Relaxed structures: R-3m Pt2Te3(0001) on Pm-3m CoAl(111)

1 cell of Pt2Te3(0001) on 1 of CoAl(111), with [11-20] along [10-1]; the film is strained by −0.8% and −0.8% in the plane and +1.3% along its normal. The learned potential PET-MAD placed the film on the substrate, for up to three pairs of terminations. DFT then relaxed up to 6 Å on each side of the interface, with the rest of the substrate held and the rest of the film rigid, and the same atoms of each slab alone.

The interface (8 Al, 8 Co, 4 Pt and 6 Te atoms), relaxed in r2SCAN+rVV10:
26
Lattice="3.9832 0 0 -1.9916 3.4495 0 0 0 43.2" pbc="T T F"
Al 1.991 3.449 7.465
Co 0 2.298 8.303
Al 1.991 1.15 8.971
Co 0 0.001 9.9
Al 0 2.3 10.667
Co 1.992 1.15 11.487
Al 1.991 3.449 12.292
Co 0 2.3 13.096
Al 1.992 1.15 13.909
Co 0 0 14.726
Al 0.001 2.3 15.542
Co 1.992 1.151 16.339
Al 0 0.001 17.158
Co -0.001 2.302 17.999
Al 1.991 1.152 18.736
Co 3.977 0.006 19.557
Te 0.004 2.301 20.753
Pt -1.97 3.443 22.35
Te 2.014 1.142 23.71
Te 0.015 2.3 26.293
Pt 0.015 0.001 27.519
Pt 2.006 1.15 29
Te 0.015 2.3 30.226
Te -1.987 3.445 32.941
Pt 1.997 1.145 34.332
Te 0.005 2.295 35.745

The strained slab of R-3m Pt2Te3(0001) alone (4 Pt and 6 Te atoms), relaxed in r2SCAN+rVV10:
10
Lattice="3.9832 0 0 -1.9916 3.4495 0 0 0 28" pbc="T T F"
Te 0.008 2.292 6.555
Pt -1.983 3.441 7.954
Te 2 1.142 9.334
Te 0.014 2.304 12.034
Pt 0.014 0.004 13.261
Pt 2.006 1.154 14.742
Te 0.014 2.304 15.967
Te -1.988 3.449 18.683
Pt 1.997 1.149 20.073
Te 0.005 2.299 21.487

The interface (8 Al, 8 Co, 4 Pt and 6 Te atoms), relaxed in r2SCAN+rVV10:
26
Lattice="3.9832 0 0 -1.9916 3.4495 0 0 0 43.2" pbc="T T F"
Co 1.991 1.15 7.315
Al 0 0 7.925
Co 0.001 2.3 8.766
Al 1.991 1.15 9.595
Co 0 0 10.423
Al 0 2.3 11.189
Co 1.992 1.15 12.025
Al 0 0 12.823
Co 0 2.3 13.636
Al 1.993 1.149 14.446
Co -1.99 3.449 15.267
Al 0.002 2.299 16.078
Co 1.994 1.149 16.883
Al -1.988 3.448 17.713
Co 0.005 2.297 18.542
Al 1.994 1.149 19.231
Te -0.004 2.302 21.03
Pt 1.981 1.156 22.445
Te 3.966 0.01 23.899
Te -0.009 2.306 26.401
Pt 1.982 1.156 27.628
Pt 3.974 0.006 29.109
Te -0.009 2.306 30.335
Te 1.981 1.145 33.05
Pt 1.983 3.445 34.44
Te -0.01 2.295 35.854
